Relaxed structures from a DFT study of the gas-phase ligand exchange NbBr5 + Zn(C2H5)2 → Nb(C2H5)Br4 + Zn(C2H5)Br

They can include metastable forms and fragments. Learned potentials proposed many of the starting structures.

The products' complex (5 Br, 4 C, 10 H, 1 Nb and 1 Zn atoms, singlet), relaxed in ωB97X-D3(BJ):
21
pbc="F F F"
Nb 0.368 1.726 -0.034
Br 0.094 3.838 -1.161
Br 2.44 2.303 1.08
Br 1.564 0.457 -1.895
Br -1.72 0.685 -1.446
Br 0.325 -0.503 1.286
Zn -0.263 -1.252 -1.147
C -1.387 2.115 1.143
H -2.065 2.771 0.582
H -1.931 1.211 1.431
C -0.771 2.837 2.35
H -0.175 3.72 2.069
H -0.143 2.174 2.962
H -1.591 3.203 2.991
C -0.086 -3.162 -1.551
H -0.405 -3.338 -2.592
H -0.793 -3.72 -0.914
C 1.346 -3.667 -1.333
H 1.68 -3.511 -0.293
H 1.445 -4.746 -1.547
H 2.067 -3.141 -1.981
